Relaxed crystal structures

Pr5C2Cl9 (P-1), relaxed in r2SCAN+rVV10:
{"group": "P-1", "cell": {"a": 8.538, "b": 8.62, "c": 11.865, "alpha": 84.92, "beta": 85.25, "gamma": 61.12}, "sites": [["Pr", "2i", 0.1019, 0.2048, 0.5064], ["Pr", "2i", 0.1311, 0.7722, 0.7715], ["Pr", "2i", 0.2065, 0.183, 0.9926], ["Pr", "2i", 0.231, 0.427, 0.2427], ["Pr", "2i", 0.396, 0.8992, 0.2833], ["C", "2i", 0.1419, 0.1989, 0.3104], ["C", "2i", 0.1731, 0.1877, 0.1898], ["Cl", "1a", 0, 0, 0], ["Cl", "1f", 0.5, 0, 0.5], ["Cl", "2i", 0.0839, 0.8376, 0.2685], ["Cl", "2i", 0.1617, 0.3666, 0.7564], ["Cl", "2i", 0.1765, 0.5538, 0.0046], ["Cl", "2i", 0.2188, 0.8307, 0.531], ["Cl", "2i", 0.2238, 0.4593, 0.4799], ["Cl", "2i", 0.3952, 0.9116, 0.7761], ["Cl", "2i", 0.4575, 0.822, 0.0504], ["Cl", "2i", 0.4859, 0.4857, 0.7294]]}

CaC3Cl2 (P-3m1), relaxed in r2SCAN+rVV10:
{"group": "P-3m1", "cell": {"a": 4.235, "c": 14.572}, "sites": [["C", "6g", 0.3335, 0, 0], ["Cl", "2c", 0, 0, 0.2285], ["Ca", "2d", "1/3", "2/3", 0.319], ["Cl", "2d", "2/3", "1/3", 0.4083]]}

Ca3C6ICl5 (R3m), relaxed in r2SCAN+rVV10:
{"group": "R3m", "cell": {"a": 4.242, "c": 61.838}, "sites": [["C", "18c", 0.3335, 0, 0], ["I", "3a", 0, 0, 0.0582], ["Ca", "3a", 0, 0, 0.7555], ["Cl", "3a", 0, 0, 0.4427], ["Cl", "3a", 0, 0, 0.8189], ["Ca", "3a", 0, 0, 0.5067], ["Cl", "3a", 0, 0, 0.1942], ["Cl", "3a", 0, 0, 0.5706], ["Ca", "3a", 0, 0, 0.2584], ["Cl", "3a", 0, 0, 0.9462]]}

Li2Mg3C9Cl8 (P-3m1), relaxed in r2SCAN+rVV10:
{"group": "P-3m1", "cell": {"a": 7.362, "c": 15.445}, "sites": [["C", "6i", 0.111, 0.889, 0.0001], ["C", "6i", 0.2223, 0.7777, 0.0003], ["C", "6i", 0.4444, 0.5556, 0.0002], ["Li", "2d", "1/3", "2/3", 0.2021], ["Li", "2d", "1/3", "2/3", 0.4423], ["Mg", "6i", 0.8358, 0.1642, 0.308], ["Cl", "2c", 0, 0, 0.218], ["Cl", "6i", 0.5112, 0.4888, 0.2188], ["Cl", "6i", 0.1591, 0.8409, 0.3974], ["Cl", "2d", "2/3", "1/3", 0.4]]}

Na2Mg3C9Cl8 (P-3m1), relaxed in r2SCAN+rVV10:
{"group": "P-3m1", "cell": {"a": 7.376, "c": 16.208}, "sites": [["C", "6i", 0.1109, 0.8891, -0.0002], ["C", "6i", 0.222, 0.778, -0.0014], ["C", "6i", 0.4444, 0.5556, -0.0011], ["Na", "2d", "1/3", "2/3", 0.1541], ["Na", "2d", "1/3", "2/3", 0.4895], ["Mg", "6i", 0.8345, 0.1655, 0.3026], ["Cl", "2d", "2/3", "1/3", 0.2162], ["Cl", "6i", 0.1519, 0.8481, 0.2162], ["Cl", "6i", 0.5083, 0.4917, 0.3877], ["Cl", "2c", 0, 0, 0.3893]]}

Na2Mg3Cl8 (R-3m), no spin, relaxed in r2SCAN+rVV10:
{"group": "R-3m", "cell": {"a": 7.302, "c": 19.362}, "sites": [["Mg", "9e", 0.5, 0, 0], ["Na", "6c", 0, 0, 0.1587], ["Cl", "6c", 0, 0, 0.4048], ["Cl", "18h", 0.8259, 0.1741, 0.0725]]}

Na2Mn3C9Cl8 (P-3m1), relaxed in r2SCAN+rVV10:
{"group": "P-3m1", "cell": {"a": 7.385, "c": 16.287}, "sites": [["C", "6i", 0.1108, 0.8892, -0.0002], ["C", "6i", 0.222, 0.778, -0.0014], ["C", "6i", 0.4444, 0.5556, -0.0011], ["Na", "2d", "1/3", "2/3", 0.1529], ["Na", "2d", "1/3", "2/3", 0.4909], ["Mn", "6i", 0.8344, 0.1656, 0.3022], ["Cl", "2d", "2/3", "1/3", 0.2139], ["Cl", "6i", 0.152, 0.848, 0.2144], ["Cl", "6i", 0.5072, 0.4928, 0.3883], ["Cl", "2c", 0, 0, 0.3905]]}

Ag2Mg3C9Cl8 (P-3m1), relaxed in r2SCAN+rVV10:
{"group": "P-3m1", "cell": {"a": 7.384, "c": 15.857}, "sites": [["C", "6i", 0.111, 0.889, -0.0003], ["C", "6i", 0.222, 0.778, -0.0009], ["C", "6i", 0.4445, 0.5555, -0.0006], ["Ag", "2d", "1/3", "2/3", 0.1893], ["Ag", "2d", "1/3", "2/3", 0.4903], ["Mg", "6i", 0.8346, 0.1654, 0.3024], ["Cl", "2d", "2/3", "1/3", 0.217], ["Cl", "6i", 0.1458, 0.8542, 0.2117], ["Cl", "6i", 0.5062, 0.4938, 0.3886], ["Cl", "2c", 0, 0, 0.3908]]}

Na2Mg3C6Cl8 (P-3m1), relaxed in r2SCAN+rVV10:
{"group": "P-3m1", "cell": {"a": 7.37, "c": 22.638}, "sites": [["C", "6i", 0.1108, 0.8892, 0], ["C", "6i", 0.2222, 0.7778, -0.0005], ["C", "6i", 0.4443, 0.5557, -0.0004], ["Na", "2d", "1/3", "2/3", 0.1105], ["Na", "2d", "1/3", "2/3", 0.3507], ["Na", "2c", 0, 0, 0.3656], ["Mg", "6i", 0.8322, 0.1678, 0.2168], ["Mg", "3f", 0.5, 0, 0.5], ["Cl", "2c", 0, 0, 0.1549], ["Cl", "6i", 0.5148, 0.4852, 0.155], ["Cl", "6i", 0.1584, 0.8416, 0.2777], ["Cl", "2d", "2/3", "1/3", 0.2791], ["Cl", "6i", 0.1749, 0.8251, 0.4383], ["Cl", "2d", "2/3", "1/3", 0.4395]]}

Na2Mg7C18Cl16 (P-3m1), relaxed in r2SCAN+rVV10:
{"group": "P-3m1", "cell": {"a": 7.373, "c": 15.665}, "sites": [["C", "6i", 0.1108, 0.8892, -0.0001], ["C", "6i", 0.2222, 0.7778, -0.0008], ["C", "6i", 0.4443, 0.5557, -0.0007], ["Na", "2d", "1/3", "2/3", 0.1588], ["Mg", "6i", 0.8316, 0.1684, 0.3138], ["Mg", "1b", 0, 0, 0.5], ["Cl", "2c", 0, 0, 0.2239], ["Cl", "6i", 0.5137, 0.4863, 0.2248], ["Cl", "6i", 0.156, 0.844, 0.4038], ["Cl", "2d", "2/3", "1/3", 0.4026]]}

Na2Mg3C6Cl8 (C2/m), relaxed in r2SCAN+rVV10:
{"group": "C2/m", "cell": {"a": 12.769, "b": 7.379, "c": 22.35, "beta": 84.55}, "sites": [["C", "4i", 0.111, 0, 0.0007], ["C", "4i", 0.2221, 0, 0.0005], ["C", "4i", 0.4445, 0, -0.0002], ["C", "8j", 0.9445, 0.1666, -0.0003], ["C", "8j", 0.8889, 0.3333, -0.0001], ["C", "8j", 0.7777, 0.3333, 0.0002], ["Cl", "4i", 0.9116, 0, 0.1514], ["Cl", "8j", 0.6477, 0.2653, 0.1503], ["Cl", "4i", 0.3994, 0, 0.1515], ["Na", "4i", 0.7236, 0, 0.2092], ["Mg", "4i", 0.2228, 0, 0.2083], ["Mg", "8j", 0.9776, 0.2497, 0.2082], ["Cl", "4i", 0.5364, 0, 0.2758], ["Cl", "8j", 0.8023, 0.259, 0.2776], ["Cl", "4i", 1.0479, 0, 0.2773], ["Na", "4i", 0.3618, 0, 0.3581], ["Na", "4i", 0.8718, 0, 0.3577], ["Cl", "4i", 0.1872, 0, 0.4389], ["Cl", "8j", 0.9249, 0.2586, 0.4385], ["Cl", "4i", 0.678, 0, 0.4352], ["Mg", "2d", 0, 0.5, 0.5], ["Mg", "4f", 0.25, 0.25, 0.5]]}
